Relaxed crystal structures

NiAlSb (P4/nmm), relaxed in r2SCAN+rVV10:
{"group": "P4/nmm", "origin": 2, "cell": {"a": 4.224, "c": 5.713}, "sites": [["Ni", "2a", 0.75, 0.25, 0], ["Al", "2c", 0.25, 0.25, 0.2353], ["Sb", "2c", 0.25, 0.25, 0.7154]]}

NiAlSb (F-43m), relaxed in r2SCAN+rVV10:
{"group": "F-43m", "cell": {"a": 5.896}, "sites": [["Ni", "4c", 0.25, 0.25, 0.25], ["Al", "4a", 0, 0, 0], ["Sb", "4b", 0.5, 0.5, 0.5]]}

NiAlSb (R-3m), relaxed in r2SCAN+rVV10:
{"group": "R-3m", "cell": {"a": 4.18, "c": 20.88}, "sites": [["Sb", "6c", 0, 0, 0.1153], ["Ni", "6c", 0, 0, 0.2549], ["Al", "6c", 0, 0, 0.3689]]}

NiAlSb (P-3m1), relaxed in r2SCAN+rVV10:
{"group": "P-3m1", "cell": {"a": 4.077, "c": 90.975}, "sites": [["Al", "2d", "1/3", "2/3", 0.008], ["Ni", "2d", "2/3", "1/3", 0.0185], ["Al", "2c", 0, 0, 0.0259], ["Ni", "2d", "1/3", "2/3", 0.0349], ["Al", "2d", "2/3", "1/3", 0.0449], ["Ni", "2c", 0, 0, 0.0533], ["Al", "2d", "1/3", "2/3", 0.0624], ["Ni", "2d", "2/3", "1/3", 0.0718], ["Al", "2c", 0, 0, 0.0805], ["Ni", "2d", "1/3", "2/3", 0.0896], ["Al", "2d", "2/3", "1/3", 0.0988], ["Ni", "2c", 0, 0, 0.1076], ["Al", "2d", "1/3", "2/3", 0.1167], ["Ni", "2d", "2/3", "1/3", 0.1259], ["Al", "2c", 0, 0, 0.1347], ["Ni", "2d", "1/3", "2/3", 0.1439], ["Al", "2d", "2/3", "1/3", 0.153], ["Ni", "2c", 0, 0, 0.1617], ["Al", "2d", "1/3", "2/3", 0.171], ["Ni", "2d", "2/3", "1/3", 0.1801], ["Al", "2c", 0, 0, 0.1886], ["Ni", "2d", "1/3", "2/3", 0.1984], ["Al", "2d", "2/3", "1/3", 0.2074], ["Ni", "2c", 0, 0, 0.2149], ["Sb", "2d", "1/3", "2/3", 0.2277], ["Sb", "2c", 0, 0, 0.2601], ["Sb", "2d", "2/3", "1/3", 0.278], ["Sb", "2d", "1/3", "2/3", 0.306], ["Sb", "2c", 0, 0, 0.3238], ["Sb", "2d", "2/3", "1/3", 0.3527], ["Sb", "2d", "1/3", "2/3", 0.3706], ["Sb", "2c", 0, 0, 0.399], ["Sb", "2d", "2/3", "1/3", 0.4169], ["Sb", "2d", "1/3", "2/3", 0.4451], ["Sb", "2c", 0, 0, 0.463], ["Sb", "2d", "2/3", "1/3", 0.491]]}

NiAlSb (P21/m), relaxed in r2SCAN+rVV10:
{"group": "P2_1/m", "cell": {"a": 4.93, "b": 4.087, "c": 70.711, "beta": 89.42}, "sites": [["Ni", "2e", 0.1658, 0.25, 0.0082], ["Ni", "2e", 0.4983, 0.75, 0.0247], ["Ni", "2e", 0.8314, 0.25, 0.0411], ["Ni", "2e", 0.1661, 0.75, 0.0575], ["Ni", "2e", 0.5003, 0.25, 0.0739], ["Ni", "2e", 0.8338, 0.75, 0.0903], ["Ni", "2e", 0.1659, 0.25, 0.1066], ["Ni", "2e", 0.4974, 0.75, 0.1233], ["Ni", "2e", 0.8275, 0.25, 0.1397], ["Ni", "2e", 0.1601, 0.75, 0.1561], ["Ni", "2e", 0.4946, 0.25, 0.1726], ["Ni", "2e", 0.8459, 0.75, 0.1895], ["Ni", "2e", 0.1561, 0.25, 0.2046], ["Al", "2e", 0.6662, 0.25, 0.0082], ["Al", "2e", 0.9988, 0.75, 0.0247], ["Al", "2e", 0.3319, 0.25, 0.0411], ["Al", "2e", 0.6659, 0.75, 0.0575], ["Al", "2e", 0.9999, 0.25, 0.0739], ["Al", "2e", 0.3335, 0.75, 0.0904], ["Al", "2e", 0.6653, 0.25, 0.1068], ["Al", "2e", 0.9971, 0.75, 0.1232], ["Al", "2e", 0.3291, 0.25, 0.1396], ["Al", "2e", 0.6632, 0.75, 0.1563], ["Al", "2e", 0.9967, 0.25, 0.1722], ["Al", "2e", 0.3385, 0.75, 0.189], ["Al", "2e", 0.658, 0.25, 0.2045], ["Sb", "2e", 0.9628, 0.75, 0.2261], ["Sb", "2e", 0.3889, 0.25, 0.2379], ["Sb", "2e", 0.2669, 0.75, 0.2823], ["Sb", "2e", 0.8673, 0.25, 0.2813], ["Sb", "2e", 0.3501, 0.75, 0.3234], ["Sb", "2e", -0.2423, 0.25, 0.3226], ["Sb", "2e", -0.1653, 0.25, 0.3687], ["Sb", "2e", 0.234, 0.75, 0.3693], ["Sb", "2e", 0.3201, 0.75, 0.4121], ["Sb", "2e", 0.7252, 0.25, 0.4119], ["Sb", "2e", 0.8092, 0.25, 0.4561], ["Sb", "2e", 0.2115, 0.75, 0.4563], ["Sb", "2e", 0.2983, 0.75, 0.5]]}

NiAlSb (Pmmn), relaxed in r2SCAN+rVV10:
{"group": "Pmmn", "origin": 2, "cell": {"a": 3.316, "b": 4.086, "c": 110.983}, "sites": [["Ni", "2a", 0.25, 0.25, -0.0002], ["Ni", "2a", 0.75, 0.75, 0.0324], ["Ni", "2a", 0.25, 0.25, 0.0299], ["Ni", "2a", 0.75, 0.75, 0.0557], ["Ni", "2a", 0.25, 0.25, 0.0859], ["Ni", "2a", 0.75, 0.75, 0.0844], ["Ni", "2a", 0.25, 0.25, 0.1101], ["Ni", "2a", 0.75, 0.75, 0.1392], ["Ni", "2a", 0.25, 0.25, 0.1407], ["Ni", "2a", 0.75, 0.75, 0.1705], ["Ni", "2a", 0.25, 0.25, 0.1724], ["Ni", "2a", 0.75, 0.75, 0.2011], ["Ni", "2a", 0.25, 0.25, 0.2268], ["Al", "2b", 0.75, 0.25, 0.0151], ["Al", "2b", 0.25, 0.75, 0.0165], ["Al", "2b", 0.75, 0.25, 0.0453], ["Al", "2b", 0.25, 0.75, 0.0701], ["Al", "2b", 0.75, 0.25, 0.0699], ["Al", "2b", 0.25, 0.75, 0.0992], ["Al", "2b", 0.75, 0.25, 0.1251], ["Al", "2b", 0.25, 0.75, 0.1233], ["Al", "2b", 0.75, 0.25, 0.1562], ["Al", "2b", 0.25, 0.75, 0.1551], ["Al", "2b", 0.75, 0.25, 0.1882], ["Al", "2b", 0.25, 0.75, 0.1862], ["Al", "2b", 0.75, 0.25, 0.2123], ["Sb", "2b", 0.25, 0.75, 0.2385], ["Sb", "2b", 0.75, 0.25, 0.2625], ["Sb", "2a", 0.75, 0.75, 0.2804], ["Sb", "2a", 0.25, 0.25, 0.3041], ["Sb", "2b", 0.25, 0.75, 0.3219], ["Sb", "2b", 0.75, 0.25, 0.3456], ["Sb", "2a", 0.75, 0.75, 0.3633], ["Sb", "2a", 0.25, 0.25, 0.3873], ["Sb", "2b", 0.25, 0.75, 0.405], ["Sb", "2b", 0.75, 0.25, 0.4288], ["Sb", "2a", 0.75, 0.75, 0.4465], ["Sb", "2a", 0.25, 0.25, 0.4704], ["Sb", "2b", 0.25, 0.75, 0.4881]]}

NiAlSb (Pmma), no spin, relaxed in r2SCAN+rVV10:
{"group": "Pmma", "cell": {"a": 4.007, "b": 3.043, "c": 112.877}, "sites": [["Ni", "2e", 0.25, 0, 0.0087], ["Ni", "2e", 0.75, 0, 0.0261], ["Ni", "2e", 0.25, 0, 0.0435], ["Ni", "2e", 0.75, 0, 0.0609], ["Ni", "2e", 0.25, 0, 0.0783], ["Ni", "2e", 0.75, 0, 0.0957], ["Ni", "2e", 0.25, 0, 0.113], ["Ni", "2e", 0.75, 0, 0.1304], ["Ni", "2e", 0.25, 0, 0.1479], ["Ni", "2e", 0.75, 0, 0.1652], ["Ni", "2e", 0.25, 0, 0.1825], ["Ni", "2e", 0.75, 0, 0.2001], ["Ni", "2e", 0.25, 0, 0.2176], ["Al", "2f", 0.75, 0.5, 0.0087], ["Al", "2f", 0.25, 0.5, 0.0261], ["Al", "2f", 0.75, 0.5, 0.0435], ["Al", "2f", 0.25, 0.5, 0.0609], ["Al", "2f", 0.75, 0.5, 0.0783], ["Al", "2f", 0.25, 0.5, 0.0956], ["Al", "2f", 0.75, 0.5, 0.113], ["Al", "2f", 0.25, 0.5, 0.1304], ["Al", "2f", 0.75, 0.5, 0.1478], ["Al", "2f", 0.25, 0.5, 0.1652], ["Al", "2f", 0.75, 0.5, 0.1826], ["Al", "2f", 0.25, 0.5, 0.1999], ["Al", "2f", 0.75, 0.5, 0.217], ["Sb", "2f", 0.25, 0.5, 0.2364], ["Sb", "2f", 0.75, 0.5, 0.2556], ["Sb", "2e", 0.25, 0, 0.2787], ["Sb", "2e", 0.75, 0, 0.2971], ["Sb", "2f", 0.25, 0.5, 0.3214], ["Sb", "2f", 0.75, 0.5, 0.3394], ["Sb", "2e", 0.25, 0, 0.3638], ["Sb", "2e", 0.75, 0, 0.3818], ["Sb", "2f", 0.25, 0.5, 0.4061], ["Sb", "2f", 0.75, 0.5, 0.4241], ["Sb", "2e", 0.25, 0, 0.4486], ["Sb", "2e", 0.75, 0, 0.4666], ["Sb", "2f", 0.25, 0.5, 0.491]]}

NiAlSb (P3m1), relaxed in r2SCAN+rVV10:
{"group": "P3m1", "cell": {"a": 4.083, "c": 90.238}, "sites": [["Sb", "1c", "2/3", "1/3", 0], ["Al", "1b", "1/3", "2/3", 0.0168], ["Ni", "1c", "2/3", "1/3", 0.0279], ["Al", "1a", 0, 0, 0.0359], ["Ni", "1b", "1/3", "2/3", 0.0441], ["Al", "1c", "2/3", "1/3", 0.0544], ["Ni", "1a", 0, 0, 0.0633], ["Al", "1b", "1/3", "2/3", 0.0721], ["Ni", "1c", "2/3", "1/3", 0.0816], ["Al", "1a", 0, 0, 0.0904], ["Ni", "1b", "1/3", "2/3", 0.0995], ["Al", "1c", "2/3", "1/3", 0.1088], ["Ni", "1a", 0, 0, 0.1177], ["Al", "1b", "1/3", "2/3", 0.1269], ["Ni", "1c", "2/3", "1/3", 0.136], ["Al", "1a", 0, 0, 0.145], ["Ni", "1b", "1/3", "2/3", 0.1542], ["Al", "1c", "2/3", "1/3", 0.1633], ["Ni", "1a", 0, 0, 0.1723], ["Al", "1b", "1/3", "2/3", 0.1815], ["Ni", "1c", "2/3", "1/3", 0.1905], ["Al", "1a", 0, 0, 0.1997], ["Ni", "1b", "1/3", "2/3", 0.2088], ["Al", "1c", "2/3", "1/3", 0.2178], ["Ni", "1a", 0, 0, 0.227], ["Al", "1b", "1/3", "2/3", 0.2361], ["Ni", "1c", "2/3", "1/3", 0.2451], ["Al", "1a", 0, 0, 0.2543], ["Ni", "1b", "1/3", "2/3", 0.2633], ["Al", "1c", "2/3", "1/3", 0.2724], ["Ni", "1a", 0, 0, 0.2816], ["Al", "1b", "1/3", "2/3", 0.2906], ["Ni", "1c", "2/3", "1/3", 0.2998], ["Al", "1a", 0, 0, 0.3089], ["Ni", "1b", "1/3", "2/3", 0.3179], ["Al", "1c", "2/3", "1/3", 0.3271], ["Ni", "1a", 0, 0, 0.3362], ["Al", "1b", "1/3", "2/3", 0.3452], ["Ni", "1c", "2/3", "1/3", 0.3544], ["Al", "1a", 0, 0, 0.3634], ["Ni", "1b", "1/3", "2/3", 0.3725], ["Al", "1c", "2/3", "1/3", 0.3818], ["Ni", "1a", 0, 0, 0.3905], ["Al", "1b", "1/3", "2/3", 0.3999], ["Ni", "1c", "2/3", "1/3", 0.4091], ["Al", "1a", 0, 0, 0.4177], ["Ni", "1b", "1/3", "2/3", 0.4274], ["Al", "1c", "2/3", "1/3", 0.4366], ["Ni", "1a", 0, 0, 0.4441], ["Sb", "1b", "1/3", "2/3", 0.457], ["Sb", "1a", 0, 0, 0.4897], ["Sb", "1c", "2/3", "1/3", 0.5077], ["Sb", "1b", "1/3", "2/3", 0.5359], ["Sb", "1a", 0, 0, 0.5538], ["Sb", "1c", "2/3", "1/3", 0.5827], ["Sb", "1b", "1/3", "2/3", 0.6007], ["Sb", "1a", 0, 0, 0.6292], ["Sb", "1c", "2/3", "1/3", 0.6472], ["Sb", "1b", "1/3", "2/3", 0.6755], ["Sb", "1a", 0, 0, 0.6935], ["Sb", "1c", "2/3", "1/3", 0.7217], ["Sb", "1b", "1/3", "2/3", 0.7398], ["Sb", "1a", 0, 0, 0.7679], ["Sb", "1c", "2/3", "1/3", 0.786], ["Sb", "1b", "1/3", "2/3", 0.8143], ["Sb", "1a", 0, 0, 0.8323], ["Sb", "1c", "2/3", "1/3", 0.8609], ["Sb", "1b", "1/3", "2/3", 0.8788], ["Sb", "1a", 0, 0, 0.9076], ["Sb", "1c", "2/3", "1/3", 0.9256], ["Sb", "1b", "1/3", "2/3", 0.9537], ["Sb", "1a", 0, 0, 0.9718]]}

NiAlSb (P-3m1), relaxed in r2SCAN+rVV10:
{"group": "P-3m1", "cell": {"a": 4.06, "c": 46.632}, "sites": [["Ni", "2c", 0, 0, 0.1038], ["Ni", "2c", 0, 0, 0.2083], ["Ni", "2d", "1/3", "2/3", 0.0361], ["Ni", "2d", "1/3", "2/3", 0.1406], ["Ni", "2d", "1/3", "2/3", 0.8245], ["Ni", "2d", "1/3", "2/3", 0.9317], ["Al", "2c", 0, 0, 0.0505], ["Al", "2c", 0, 0, 0.1567], ["Al", "2d", "1/3", "2/3", 0.0878], ["Al", "2d", "1/3", "2/3", 0.1935], ["Al", "2d", "1/3", "2/3", 0.8779], ["Al", "2d", "1/3", "2/3", 0.9843], ["Sb", "2c", 0, 0, 0.3282], ["Sb", "2c", 0, 0, 0.4249], ["Sb", "2d", "1/3", "2/3", 0.2933], ["Sb", "2d", "1/3", "2/3", 0.4826], ["Sb", "2d", "1/3", "2/3", 0.6102], ["Sb", "2d", "1/3", "2/3", 0.7668]]}
